Relaxed surfaces of Te6Sn2Ra3 (R-3c)

Miller indices refer to the conventional cell with roughly a = 13.8 Å, c = 18.1 Å. A slab's termination, or an adsorbate's site, needn't be the most stable one. Unless it was free, the lattice is the bulk crystal's, which may come from another functional.

A (0001) slab (12 Ra, 8 Sn and 24 Te atoms), relaxed in r2SCAN:
44
Lattice="13.7906 0 0 -6.8953 11.943 0 0 0 25.9146" pbc="T T F"
Te 2.607 0.632 7.979
Te 11.94 1.942 7.979
Sn 0 7.962 7.983
Te 6.139 9.369 7.979
Sn 0 0 8.565
Ra 1.196 3.981 8.763
Te -1.832 6.042 8.824
Te 2.579 7.336 8.824
Ra -4.046 8.916 8.763
Te -0.747 10.508 8.824
Ra 2.849 10.989 8.763
Te 7.777 1.444 10.962
Te 4.257 4.486 10.962
Te 8.652 6.013 10.962
Sn 0 0 11.344
Ra 4.194 0.751 11.411
Ra 11.043 3.256 11.411
Ra 5.449 7.935 11.411
Sn 6.895 3.981 11.565
Te 0.849 2.514 12.074
Te -5.143 9.951 12.074
Te 4.294 11.421 12.074
Te -0.849 5.448 13.84
Te 2.602 8.484 13.84
Te -1.753 9.954 13.84
Sn 6.895 3.981 14.35
Ra 8.342 0.027 14.504
Ra 2.747 4.706 14.504
Ra 9.597 7.211 14.504
Sn 0 7.962 14.57
Te 5.139 1.949 14.952
Te 9.534 3.476 14.952
Te 6.013 6.518 14.952
Te 11.212 0.626 17.091
Te 1.832 1.92 17.091
Te 7.642 9.397 17.091
Ra -1.196 3.981 17.151
Ra 4.046 8.917 17.151
Ra -2.85 10.989 17.151
Sn 0 7.962 17.35
Sn 0 0 17.932
Te 1.851 6.02 17.936
Te -2.607 7.33 17.936
Te 0.756 10.536 17.936

A (01-12) slab (12 Ra, 8 Sn and 24 Te atoms), relaxed in r2SCAN with the first 18 atoms held:
44
Lattice="9.9876 0 0 0 13.7906 0 0 0 30.3407" pbc="T T F"
Ra 3.079 9.583 12.359
Ra 8.073 11.102 12.359
Sn 3.688 0 12.673
Sn 8.682 6.895 12.673
Te 3.689 2.64 13.417
Te 8.683 4.255 13.417
Te 9.967 8.605 14.39
Te 4.974 12.081 14.39
Ra 6.791 1.519 15.17
Ra 1.797 5.376 15.17
Te 3.614 8.605 15.951
Te 8.607 12.081 15.951
Te 9.892 2.64 16.923
Te 4.898 4.255 16.923
Sn 9.893 0 17.667
Sn 4.9 6.895 17.667
Ra 0.515 9.583 17.981
Ra 5.508 11.102 17.981
Ra 7.275 8.461 8.487
Te 4.063 1.959 8.707
Te 8.856 5.179 8.654
Te 0.359 9.521 9.629
Te 5.397 11.141 9.724
Sn 5.192 0.058 10.31
Sn 0.253 6.86 10.368
Ra 1.008 2.605 10.807
Ra 5.986 4.08 10.908
Te 2.653 5.962 11.328
Te 7.624 0.87 11.419
Te 6.214 7.734 11.77
Te 1.227 12.91 11.923
Te 7.361 7.776 18.418
Te 2.373 12.952 18.571
Te 0.964 6.025 18.922
Te 5.934 0.933 19.012
Ra 2.601 2.816 19.433
Ra 7.579 4.29 19.534
Sn 8.334 0.036 19.973
Sn 3.396 6.837 20.03
Te 3.19 9.545 20.617
Te 8.228 11.165 20.711
Te 4.524 4.936 21.633
Te 9.719 1.716 21.687
Ra 1.312 12.225 21.854

A (01-15) slab (18 Ra, 12 Sn and 36 Te atoms), relaxed in r2SCAN with the first 30 atoms held:
66
Lattice="13.7906 0 0 6.8953 20.7983 0 0 0 28.0388" pbc="T T F"
Te 5.965 3.539 11.726
Ra 2.688 1.643 11.804
Sn 6.895 0.963 11.887
Te 4.255 9.785 11.992
Te 9.536 0.704 12.585
Sn 6.895 9.526 12.689
Ra 11.102 8.846 12.772
Te 7.826 6.95 12.85
Te 12.081 19.96 13.052
Ra 15.31 17.986 13.154
Te 12.081 16.011 13.256
Ra 4.207 6.327 13.535
Te 14.721 8.223 13.457
Sn 13.791 5.647 13.618
Te 16.431 14.469 13.723
Te 11.15 5.388 14.316
Sn 13.791 14.21 14.42
Ra 9.583 13.53 14.504
Te 12.86 11.634 14.582
Te 1.71 3.846 14.783
Ra 12.272 1.871 14.885
Te 8.605 20.695 14.987
Te 5.965 12.907 15.188
Sn 6.895 10.332 15.35
Ra 16.479 11.012 15.266
Te 18.046 19.153 15.454
Te 9.536 10.072 16.047
Ra 11.102 18.214 16.235
Sn 6.895 18.894 16.152
Te 7.826 16.318 16.313
Te 8.6 2.051 8.085
Ra 5.291 3.608 8.308
Te 4.246 0.353 8.478
Sn 6.912 0.162 9.221
Te 14.694 18.385 9.334
Ra 17.962 20.18 9.629
Te 11.821 6.566 9.735
Sn 6.895 16.966 9.823
Te 7.74 19.62 9.889
Te 2.634 4.959 10.209
Ra 10.998 17.932 10.275
Te 18.116 16.698 10.844
Sn 13.724 4.984 10.888
Te 12.901 2.3 11.136
Ra 9.68 4.102 11.171
Te 8.671 15.322 11.179
Te 8.639 11.273 11.463
Ra 5.585 13.304 11.637
Ra 8.206 6.553 16.401
Te 5.151 8.585 16.576
Te 5.12 4.535 16.86
Ra 17.901 15.755 16.868
Te 14.68 17.557 16.903
Te 9.466 3.159 17.195
Sn 13.857 14.873 17.151
Ra 2.793 1.925 17.764
Te 11.157 14.898 17.83
Te 6.051 0.237 18.15
Sn 6.896 2.891 18.216
Te 15.761 13.291 18.304
Ra 16.514 20.476 18.41
Te 12.888 1.472 18.705
Sn 6.879 19.695 18.818
Te 9.544 19.504 19.56
Ra 8.5 16.249 19.731
Te 18.981 17.806 19.954

A (10-14) slab (18 Ra, 12 Sn and 36 Te atoms), relaxed in r2SCAN with the first 22 atoms held:
66
Lattice="13.7906 0 0 0 17.0274 0 0 0 27.484" pbc="T T F"
Te 5.185 8.488 12.189
Te 8.605 17.002 12.189
Sn 6.895 6.351 12.365
Sn 6.895 14.864 12.365
Te 12.86 4.85 12.551
Te 0.93 13.364 12.551
Ra 2.688 5.761 12.714
Ra 11.102 14.275 12.714
Te 9.536 6.981 12.76
Te 4.255 15.495 12.76
Te 2.64 2.08 13.6
Ra 9.583 3.3 13.646
Te 11.15 10.594 13.6
Ra 4.207 11.814 13.646
Te 5.965 4.211 13.809
Te 7.826 12.725 13.809
Sn 0 2.711 13.995
Sn 0 11.224 13.995
Te 12.081 0.573 14.171
Te 1.71 9.087 14.171
Ra 12.272 7.46 15.295
Ra 1.519 15.974 15.295
Te 12 2.552 7.942
Te 1.791 11.066 7.942
Te 7.725 7.516 8.22
Te 6.066 16.03 8.22
Te 2.728 0.799 8.432
Te 11.062 9.313 8.432
Ra 4.173 8.381 8.725
Ra 9.618 16.895 8.725
Sn 0.102 0.893 8.795
Sn 13.689 9.407 8.795
Te 4.188 4.748 9.347
Te 9.603 13.261 9.347
Ra 11.071 5.872 9.497
Te 0.892 7.024 9.543
Ra 2.719 14.386 9.497
Te 12.899 15.538 9.543
Sn 6.805 5.428 9.749
Sn 6.985 13.941 9.749
Te 8.53 3.268 9.899
Te 5.26 11.782 9.899
Ra 5.339 1.61 10.97
Ra 8.452 10.124 10.97
Te 1.669 5.806 16.39
Te 12.122 14.32 16.39
Sn 0.006 3.616 16.619
Sn 13.785 12.129 16.619
Te 7.747 2.171 16.883
Ra 4.171 3.137 16.888
Te 11.149 4.278 16.893
Te 6.044 10.685 16.883
Ra 9.62 11.651 16.888
Te 2.642 12.792 16.893
Ra 10.941 0.577 17.572
Ra 2.85 9.091 17.572
Te 9.439 8.248 17.966
Te 4.352 16.762 17.966
Te 0.797 1.522 18.145
Te 12.993 10.036 18.145
Te 5.175 6.562 18.637
Te 8.616 15.075 18.637
Ra 8.277 5.155 18.718
Ra 5.513 13.668 18.718
Sn 6.917 0.422 19.087
Sn 6.874 8.936 19.087
